Relaxed point defects in ScMg11Zn4S16 (I4/mmm)

Each is one defect in a periodic cell, named by the atoms that it adds and removes. Nearby atoms may have rearranged, and its site needn't be the most stable one. Unless it was free, the lattice is the bulk crystal's, which may come from another functional.

One interstitial H atom (HMg11S16ScZn4), relaxed in PBEsol with the lattice free:
33
Lattice="-5.1127 -5.1135 -5.1906 10.3467 -0.1277 10.3885 -10.2328 -10.2341 0.0144" pbc="T T T"
Mg -10.22 -10.229 -5.118
Sc -5.3 -5.307 -5.129
H -6.74 -6.748 -4.888
S -12.732 -12.74 -2.56
S -5.088 -5.095 -2.564
S -10.21 -10.219 -2.491
Mg -7.595 -10.197 -2.496
S -7.621 -7.629 -2.456
Zn -2.702 -2.711 -0.213
Zn -7.638 -7.651 -0.064
Zn -2.475 -7.559 -0.077
S -9.727 -12.864 0.071
S -7.66 -10.177 0.065
Mg -5.054 -10.215 0.072
S -5.086 -7.635 0.066
S -2.478 -5.083 0.069
Mg -7.598 -10.224 2.597
Mg -4.992 -7.702 2.642
S -2.404 -7.659 2.65
Mg 2.66 -5.12 2.635
S -7.53 -12.766 2.658
Mg -4.955 -12.844 2.701
S -5.022 -10.259 2.672
Mg -2.458 -10.273 2.657
S 0.103 -5.15 2.664
Mg 0.089 -2.586 2.65
Zn -2.316 -7.732 5.12
S -4.935 -12.909 5.263
Mg -4.973 -10.303 5.27
S -2.393 -10.334 5.264
S 0.158 -7.726 5.267
S 2.61 -4.744 5.254
Mg 5.251 -2.612 7.78
